Relaxed structures from a DFT study of Ru(cyclo[CCHCHCHCH])Cp adsorbed on Ru(10-15)

They can include metastable forms and reference structures, such as a clean host or a free molecule. Learned potentials proposed many of the starting structures, and made any amorphous part.

A slab (C10H9Ru101), relaxed in rev-vdW-DF2 with the first 50 atoms held:
120
Lattice="14.2115 0 0 -6.4626 11.9131 0 0 0 25" pbc="T T F"
Ru 7.378 0.919 6
Ru 6.086 3.301 6
Ru 4.793 5.684 6
Ru 3.501 8.067 6
Ru 2.208 10.449 6
Ru 0.273 0.148 6.134
Ru -1.02 2.53 6.134
Ru -2.312 4.913 6.134
Ru -3.605 7.296 6.134
Ru -4.897 9.678 6.134
Ru 4.793 1.058 6.803
Ru 3.501 3.441 6.803
Ru 2.208 5.824 6.803
Ru 0.916 8.206 6.803
Ru -0.377 10.589 6.803
Ru 11.899 0.287 6.937
Ru 10.607 2.67 6.937
Ru 9.314 5.053 6.937
Ru 8.022 7.435 6.937
Ru 6.729 9.818 6.937
Ru 2.208 1.198 7.607
Ru 0.916 3.581 7.607
Ru -0.377 5.963 7.607
Ru -1.669 8.346 7.607
Ru -2.962 10.729 7.607
Ru 9.314 0.427 7.741
Ru 8.022 2.81 7.741
Ru 6.729 5.192 7.741
Ru 5.437 7.575 7.741
Ru 4.144 9.957 7.741
Ru -0.377 1.338 8.411
Ru -1.669 3.72 8.411
Ru -2.962 6.103 8.411
Ru -4.254 8.485 8.411
Ru -5.547 10.868 8.411
Ru 6.729 0.567 8.544
Ru 5.437 2.949 8.544
Ru 4.144 5.332 8.544
Ru 2.852 7.714 8.544
Ru 1.559 10.097 8.544
Ru 11.25 1.477 9.214
Ru 9.957 3.86 9.214
Ru 8.665 6.242 9.214
Ru 7.372 8.625 9.214
Ru 6.08 11.008 9.214
Ru 4.144 0.706 9.348
Ru 2.852 3.089 9.348
Ru 1.559 5.471 9.348
Ru 0.267 7.854 9.348
Ru -1.026 10.237 9.348
Ru 8.669 1.618 10.019
Ru 7.381 4.006 10.011
Ru 6.087 6.383 10.011
Ru 4.8 8.783 10.023
Ru 3.506 11.153 10.018
Ru 1.568 0.848 10.113
Ru 0.274 3.233 10.118
Ru -1.018 5.619 10.112
Ru -2.307 7.998 10.112
Ru -3.599 10.379 10.11
Ru 6.079 1.752 10.798
Ru 4.78 4.14 10.801
Ru 3.497 6.514 10.796
Ru 2.194 8.892 10.796
Ru 0.894 11.289 10.807
Ru 11.889 3.36 10.929
Ru 10.593 5.735 10.938
Ru 9.292 8.119 10.933
Ru 13.17 0.983 10.957
Ru 8.002 10.516 10.953
Ru 3.484 1.884 11.642
Ru 2.182 4.267 11.636
Ru -0.405 9.037 11.641
Ru -1.688 11.411 11.641
Ru 9.282 3.52 11.743
Ru 7.996 5.886 11.738
Ru 0.88 6.647 11.65
Ru 6.718 8.241 11.731
Ru 10.573 1.138 11.768
Ru 5.425 10.613 11.845
Ru 0.916 2.03 12.336
Ru -0.42 4.426 12.329
Ru -1.7 6.798 12.33
Ru -3.014 9.159 12.329
Ru -4.273 11.556 12.334
Ru 7.964 1.243 12.524
Ru 6.66 3.631 12.472
Ru 5.387 6 12.477
Ru 4.076 8.318 12.469
Ru 2.755 10.734 12.524
Ru 12.597 2.217 13.124
Ru 11.291 4.582 13.082
Ru 10.011 6.975 13.079
Ru 8.747 9.327 13.09
Ru 7.553 11.774 13.132
Ru 5.47 1.427 13.236
Ru 4.186 3.803 13.237
Ru 2.883 6.171 13.236
Ru 1.578 8.536 13.234
Ru 0.276 10.957 13.244
C 4.434 11.36 13.806
Ru 9.942 2.473 14.115
C 11.201 0.866 14.188
C 5.556 10.535 14.239
H 3.404 10.992 14.25
H 5.476 9.464 14.442
H 7.611 4.335 14.82
C 12.459 0.811 14.925
C 6.515 11.367 14.942
C 8.399 3.728 15.269
H 10.088 5.201 15.48
H 12.815 1.576 15.62
H 7.391 1.746 15.599
C 9.716 4.181 15.593
C 8.28 2.365 15.69
H 7.181 10.977 15.715
C 10.416 3.093 16.211
C 9.521 1.975 16.27
H 11.427 3.135 16.607
H 9.749 0.997 16.684

A slab (C10H9Ru101), relaxed in rev-vdW-DF2 with the first 50 atoms held:
120
Lattice="14.2115 0 0 -6.4626 11.9131 0 0 0 25" pbc="T T F"
Ru 7.378 0.919 6
Ru 6.086 3.301 6
Ru 4.793 5.684 6
Ru 3.501 8.067 6
Ru 2.208 10.449 6
Ru 0.273 0.148 6.134
Ru -1.02 2.53 6.134
Ru -2.312 4.913 6.134
Ru -3.605 7.296 6.134
Ru -4.897 9.678 6.134
Ru 4.793 1.058 6.803
Ru 3.501 3.441 6.803
Ru 2.208 5.824 6.803
Ru 0.916 8.206 6.803
Ru -0.377 10.589 6.803
Ru 11.899 0.287 6.937
Ru 10.607 2.67 6.937
Ru 9.314 5.053 6.937
Ru 8.022 7.435 6.937
Ru 6.729 9.818 6.937
Ru 2.208 1.198 7.607
Ru 0.916 3.581 7.607
Ru -0.377 5.963 7.607
Ru -1.669 8.346 7.607
Ru -2.962 10.729 7.607
Ru 9.314 0.427 7.741
Ru 8.022 2.81 7.741
Ru 6.729 5.192 7.741
Ru 5.437 7.575 7.741
Ru 4.144 9.957 7.741
Ru -0.377 1.338 8.411
Ru -1.669 3.72 8.411
Ru -2.962 6.103 8.411
Ru -4.254 8.485 8.411
Ru -5.547 10.868 8.411
Ru 6.729 0.567 8.544
Ru 5.437 2.949 8.544
Ru 4.144 5.332 8.544
Ru 2.852 7.714 8.544
Ru 1.559 10.097 8.544
Ru 11.25 1.477 9.214
Ru 9.957 3.86 9.214
Ru 8.665 6.242 9.214
Ru 7.372 8.625 9.214
Ru 6.08 11.008 9.214
Ru 4.144 0.706 9.348
Ru 2.852 3.089 9.348
Ru 1.559 5.471 9.348
Ru 0.267 7.854 9.348
Ru -1.026 10.237 9.348
Ru 8.675 1.619 9.991
Ru 7.372 4.003 10.013
Ru 6.084 6.392 10.014
Ru 4.799 8.769 10.01
Ru 3.506 11.149 10.007
Ru 1.567 0.851 10.112
Ru 0.275 3.234 10.117
Ru -1.013 5.618 10.122
Ru -2.31 7.995 10.12
Ru -3.603 10.38 10.12
Ru 6.057 1.761 10.761
Ru 4.785 4.146 10.798
Ru 3.496 6.532 10.802
Ru 2.2 8.903 10.797
Ru 0.897 11.268 10.794
Ru 13.172 0.982 10.935
Ru 11.878 3.369 10.949
Ru 10.601 5.755 10.941
Ru 9.299 8.124 10.945
Ru 8.001 10.509 10.938
Ru 3.461 1.89 11.639
Ru -1.704 11.39 11.635
Ru 10.603 1.117 11.707
Ru 9.299 3.482 11.748
Ru 2.185 4.271 11.657
Ru 7.989 5.893 11.743
Ru 0.888 6.656 11.662
Ru 6.712 8.263 11.736
Ru -0.411 9.045 11.652
Ru 5.411 10.65 11.75
Ru 0.868 2.019 12.336
Ru -0.402 4.403 12.338
Ru -1.701 6.771 12.338
Ru -3.005 9.185 12.338
Ru -4.294 11.549 12.331
Ru 8 1.249 12.43
Ru 6.721 3.654 12.5
Ru 5.374 6.015 12.478
Ru 4.097 8.398 12.478
Ru 2.828 10.747 12.455
Ru 12.602 2.206 13.09
Ru 11.234 4.547 13.109
Ru 10.037 6.966 13.117
Ru 8.699 9.386 13.083
Ru 7.411 11.739 13.086
Ru 5.408 1.448 13.218
Ru 4.144 3.837 13.226
Ru 2.895 6.213 13.239
Ru 1.61 8.582 13.232
Ru 0.328 11.018 13.296
Ru 8.628 4.56 14.119
C 7.775 2.616 14.374
C 8.544 1.374 14.503
H 9.631 1.367 14.603
C 6.429 2.28 14.947
C 7.687 0.286 15.026
H 7.218 6.998 15.143
H 9.919 7.454 15.086
C 9.408 6.442 15.187
C 6.387 0.873 15.282
H 5.8 3.024 15.442
C 7.985 6.282 15.432
H 1.633 11.389 15.637
H 11.147 5.134 15.823
C 10.068 5.273 15.751
H 5.631 0.419 15.923
C 7.787 5.067 16.131
C 9.067 4.43 16.305
H 6.832 4.68 16.473
H 9.241 3.476 16.797

A slab (C10H9Ru101), relaxed in rev-vdW-DF2 with the first 50 atoms held:
120
Lattice="14.2115 0 0 -6.4626 11.9131 0 0 0 25" pbc="T T F"
Ru 7.378 0.919 6
Ru 6.086 3.301 6
Ru 4.793 5.684 6
Ru 3.501 8.067 6
Ru 2.208 10.449 6
Ru 0.273 0.148 6.134
Ru -1.02 2.53 6.134
Ru -2.312 4.913 6.134
Ru -3.605 7.296 6.134
Ru -4.897 9.678 6.134
Ru 4.793 1.058 6.803
Ru 3.501 3.441 6.803
Ru 2.208 5.824 6.803
Ru 0.916 8.206 6.803
Ru -0.377 10.589 6.803
Ru 11.899 0.287 6.937
Ru 10.607 2.67 6.937
Ru 9.314 5.053 6.937
Ru 8.022 7.435 6.937
Ru 6.729 9.818 6.937
Ru 2.208 1.198 7.607
Ru 0.916 3.581 7.607
Ru -0.377 5.963 7.607
Ru -1.669 8.346 7.607
Ru -2.962 10.729 7.607
Ru 9.314 0.427 7.741
Ru 8.022 2.81 7.741
Ru 6.729 5.192 7.741
Ru 5.437 7.575 7.741
Ru 4.144 9.957 7.741
Ru -0.377 1.338 8.411
Ru -1.669 3.72 8.411
Ru -2.962 6.103 8.411
Ru -4.254 8.485 8.411
Ru -5.547 10.868 8.411
Ru 6.729 0.567 8.544
Ru 5.437 2.949 8.544
Ru 4.144 5.332 8.544
Ru 2.852 7.714 8.544
Ru 1.559 10.097 8.544
Ru 11.25 1.477 9.214
Ru 9.957 3.86 9.214
Ru 8.665 6.242 9.214
Ru 7.372 8.625 9.214
Ru 6.08 11.008 9.214
Ru 4.144 0.706 9.348
Ru 2.852 3.089 9.348
Ru 1.559 5.471 9.348
Ru 0.267 7.854 9.348
Ru -1.026 10.237 9.348
Ru 8.671 1.623 10.019
Ru 7.388 4.004 10.016
Ru 6.09 6.387 10.014
Ru 4.793 8.761 10.011
Ru 3.498 11.152 10.015
Ru 1.571 0.842 10.116
Ru 0.278 3.23 10.123
Ru -1.015 5.617 10.119
Ru -2.307 7.997 10.116
Ru -3.602 10.381 10.122
Ru 6.082 1.751 10.798
Ru 4.783 4.141 10.799
Ru 3.496 6.525 10.797
Ru 2.201 8.898 10.801
Ru 0.907 11.29 10.808
Ru 13.182 0.984 10.932
Ru 11.875 3.38 10.918
Ru 10.585 5.735 10.949
Ru 9.293 8.117 10.943
Ru 7.996 10.522 10.963
Ru 3.484 1.879 11.649
Ru 2.178 4.265 11.647
Ru -1.695 11.412 11.641
Ru 10.57 1.108 11.738
Ru 7.995 5.884 11.744
Ru 0.882 6.65 11.652
Ru 6.707 8.26 11.737
Ru -0.402 9.037 11.65
Ru 5.414 10.639 11.7
Ru 9.299 3.491 11.771
Ru 0.93 2.027 12.317
Ru -0.422 4.422 12.33
Ru -1.708 6.794 12.335
Ru -3.012 9.162 12.336
Ru -4.281 11.539 12.338
Ru 8.003 1.234 12.514
Ru 6.656 3.629 12.47
Ru 5.384 6.002 12.477
Ru 4.088 8.377 12.474
Ru 2.779 10.758 12.48
Ru 12.601 2.206 13.072
Ru 11.282 4.564 13.098
Ru 10.01 6.974 13.088
Ru 8.732 9.332 13.093
Ru 5.47 1.425 13.234
Ru 4.185 3.807 13.237
Ru 2.893 6.187 13.233
Ru 1.602 8.57 13.24
Ru 0.298 10.957 13.24
Ru 7.394 11.735 13.178
Ru 10.13 2.283 14.209
H 4.745 10.82 14.372
C 11.817 1.076 14.648
C 5.548 11.527 14.591
H 7.754 4.185 14.706
C 13.073 1.581 15.203
C 8.482 3.547 15.211
C 6.795 11.163 15.204
C -0.233 0.463 15.422
H 7.397 1.589 15.399
H 7.087 10.163 15.527
C 8.293 2.18 15.579
H -0.962 2.571 15.626
H 10.161 4.988 15.634
C 9.764 3.974 15.684
H 0.741 0.54 15.901
C 9.469 1.741 16.255
C 10.375 2.859 16.331
H 9.637 0.751 16.671
H 11.342 2.859 16.824

A slab (C10H9Ru101), relaxed in rev-vdW-DF2 with the first 50 atoms held:
120
Lattice="14.2115 0 0 -6.4626 11.9131 0 0 0 25" pbc="T T F"
Ru 7.378 0.919 6
Ru 6.086 3.301 6
Ru 4.793 5.684 6
Ru 3.501 8.067 6
Ru 2.208 10.449 6
Ru 0.273 0.148 6.134
Ru -1.02 2.53 6.134
Ru -2.312 4.913 6.134
Ru -3.605 7.296 6.134
Ru -4.897 9.678 6.134
Ru 4.793 1.058 6.803
Ru 3.501 3.441 6.803
Ru 2.208 5.824 6.803
Ru 0.916 8.206 6.803
Ru -0.377 10.589 6.803
Ru 11.899 0.287 6.937
Ru 10.607 2.67 6.937
Ru 9.314 5.053 6.937
Ru 8.022 7.435 6.937
Ru 6.729 9.818 6.937
Ru 2.208 1.198 7.607
Ru 0.916 3.581 7.607
Ru -0.377 5.963 7.607
Ru -1.669 8.346 7.607
Ru -2.962 10.729 7.607
Ru 9.314 0.427 7.741
Ru 8.022 2.81 7.741
Ru 6.729 5.192 7.741
Ru 5.437 7.575 7.741
Ru 4.144 9.957 7.741
Ru -0.377 1.338 8.411
Ru -1.669 3.72 8.411
Ru -2.962 6.103 8.411
Ru -4.254 8.485 8.411
Ru -5.547 10.868 8.411
Ru 6.729 0.567 8.544
Ru 5.437 2.949 8.544
Ru 4.144 5.332 8.544
Ru 2.852 7.714 8.544
Ru 1.559 10.097 8.544
Ru 11.25 1.477 9.214
Ru 9.957 3.86 9.214
Ru 8.665 6.242 9.214
Ru 7.372 8.625 9.214
Ru 6.08 11.008 9.214
Ru 4.144 0.706 9.348
Ru 2.852 3.089 9.348
Ru 1.559 5.471 9.348
Ru 0.267 7.854 9.348
Ru -1.026 10.237 9.348
Ru 8.666 1.608 10.013
Ru 7.381 4.004 10.012
Ru 6.084 6.386 10.009
Ru 4.8 8.783 10.021
Ru 3.503 11.148 10.014
Ru 1.57 0.847 10.115
Ru 0.272 3.236 10.125
Ru -1.023 5.619 10.118
Ru -2.307 8 10.119
Ru -3.599 10.38 10.114
Ru 6.085 1.755 10.803
Ru 4.78 4.14 10.804
Ru 3.5 6.513 10.796
Ru 2.192 8.891 10.796
Ru 0.895 11.295 10.807
Ru 11.883 3.359 10.921
Ru 10.6 5.744 10.939
Ru 9.298 8.126 10.935
Ru 13.172 0.982 10.962
Ru 8.003 10.509 10.957
Ru 3.487 1.888 11.642
Ru 2.176 4.267 11.64
Ru -0.406 9.04 11.64
Ru -1.688 11.416 11.644
Ru 10.595 1.121 11.744
Ru 9.28 3.527 11.692
Ru 7.992 5.883 11.716
Ru 0.874 6.648 11.654
Ru 6.72 8.242 11.729
Ru 5.422 10.617 11.838
Ru 0.912 2.033 12.339
Ru -0.424 4.424 12.334
Ru -1.682 6.812 12.332
Ru -3.013 9.163 12.334
Ru -4.271 11.554 12.338
Ru 6.676 3.634 12.482
Ru 5.386 6 12.474
Ru 4.075 8.323 12.468
Ru 2.753 10.737 12.523
Ru 7.951 1.26 12.554
Ru 12.615 2.213 13.127
Ru 9.992 6.968 13.115
Ru 8.75 9.327 13.095
Ru 7.546 11.778 13.132
Ru 5.478 1.435 13.243
Ru 4.183 3.812 13.239
Ru 11.258 4.573 13.15
Ru 2.88 6.173 13.235
Ru 1.577 8.538 13.236
Ru 0.279 10.962 13.246
C 4.384 11.414 13.814
Ru 9.898 2.491 14.001
C 11.133 0.915 14.228
C 5.519 10.594 14.227
H 3.358 11.021 14.253
H 5.438 9.525 14.439
H 7.754 4.901 14.841
C 9.96 5.418 14.84
C 12.407 0.868 14.938
C 6.474 11.428 14.935
C 8.772 4.588 15.078
H 9.885 6.533 15.073
C 11.098 4.659 15.364
H 12.759 1.622 15.647
H -2.196 5.12 15.73
H 7.139 11.032 15.708
C 9.125 3.447 15.835
C 10.56 3.405 15.911
H 8.421 2.772 16.321
H 11.115 2.752 16.582

A slab (C10H9Ru101), relaxed in rev-vdW-DF2 with the first 50 atoms held:
120
Lattice="14.2115 0 0 -6.4626 11.9131 0 0 0 25" pbc="T T F"
Ru 7.378 0.919 6
Ru 6.086 3.301 6
Ru 4.793 5.684 6
Ru 3.501 8.067 6
Ru 2.208 10.449 6
Ru 0.273 0.148 6.134
Ru -1.02 2.53 6.134
Ru -2.312 4.913 6.134
Ru -3.605 7.296 6.134
Ru -4.897 9.678 6.134
Ru 4.793 1.058 6.803
Ru 3.501 3.441 6.803
Ru 2.208 5.824 6.803
Ru 0.916 8.206 6.803
Ru -0.377 10.589 6.803
Ru 11.899 0.287 6.937
Ru 10.607 2.67 6.937
Ru 9.314 5.053 6.937
Ru 8.022 7.435 6.937
Ru 6.729 9.818 6.937
Ru 2.208 1.198 7.607
Ru 0.916 3.581 7.607
Ru -0.377 5.963 7.607
Ru -1.669 8.346 7.607
Ru -2.962 10.729 7.607
Ru 9.314 0.427 7.741
Ru 8.022 2.81 7.741
Ru 6.729 5.192 7.741
Ru 5.437 7.575 7.741
Ru 4.144 9.957 7.741
Ru -0.377 1.338 8.411
Ru -1.669 3.72 8.411
Ru -2.962 6.103 8.411
Ru -4.254 8.485 8.411
Ru -5.547 10.868 8.411
Ru 6.729 0.567 8.544
Ru 5.437 2.949 8.544
Ru 4.144 5.332 8.544
Ru 2.852 7.714 8.544
Ru 1.559 10.097 8.544
Ru 11.25 1.477 9.214
Ru 9.957 3.86 9.214
Ru 8.665 6.242 9.214
Ru 7.372 8.625 9.214
Ru 6.08 11.008 9.214
Ru 4.144 0.706 9.348
Ru 2.852 3.089 9.348
Ru 1.559 5.471 9.348
Ru 0.267 7.854 9.348
Ru -1.026 10.237 9.348
Ru 8.674 1.619 10.012
Ru 7.375 3.998 10.001
Ru 6.095 6.388 10.01
Ru 4.799 8.771 10.03
Ru 3.508 11.153 10.018
Ru 1.569 0.851 10.115
Ru 0.271 3.234 10.125
Ru -1.028 5.614 10.13
Ru -2.318 7.996 10.129
Ru -3.602 10.385 10.127
Ru 6.081 1.757 10.799
Ru 4.788 4.14 10.795
Ru 3.494 6.516 10.794
Ru 2.189 8.902 10.793
Ru 0.908 11.281 10.797
Ru 13.17 0.978 10.936
Ru 11.874 3.358 10.925
Ru 10.593 5.732 10.909
Ru 9.29 8.143 10.914
Ru 7.995 10.519 10.933
Ru 2.18 4.253 11.635
Ru 0.918 6.66 11.592
Ru -0.412 9.041 11.634
Ru 10.578 1.112 11.748
Ru 3.471 1.893 11.661
Ru 9.277 3.488 11.737
Ru 6.706 8.265 11.741
Ru -1.688 11.4 11.655
Ru 7.983 5.868 11.755
Ru 5.41 10.643 11.75
Ru 0.868 2.015 12.337
Ru -3.021 9.203 12.331
Ru -4.298 11.556 12.334
Ru -0.395 4.35 12.397
Ru 7.968 1.235 12.477
Ru 6.676 3.622 12.479
Ru 5.44 5.996 12.46
Ru -1.737 6.806 12.456
Ru 4.109 8.407 12.46
Ru 2.803 10.783 12.473
Ru 12.585 2.188 13.08
Ru 11.219 4.544 13.115
Ru 9.854 6.946 13.076
Ru 8.678 9.383 13.074
Ru 7.415 11.734 13.09
Ru 5.48 1.42 13.228
Ru 4.207 3.81 13.228
Ru 0.32 10.964 13.235
Ru 2.909 6.165 13.291
Ru 1.587 8.536 13.328
Ru 0.299 6.247 13.995
C -1.607 6.43 14.632
C -2.458 7.598 14.71
H -2.083 8.625 14.758
C -2.447 5.269 15.053
C -3.795 7.203 15.135
C 10.424 5.769 15.269
C 3.298 6.927 15.276
C 2.781 8.311 15.279
H 3.422 9.186 15.387
H -2.037 4.411 15.592
C 2.175 6.064 15.617
H 4.329 6.695 15.55
H 9.712 7.866 15.64
C 1.4 8.277 15.637
H 9.609 5.195 15.707
C 1.011 6.887 15.903
H 2.289 5.041 15.971
H 0.834 9.134 16.002
H 0.265 6.63 16.657
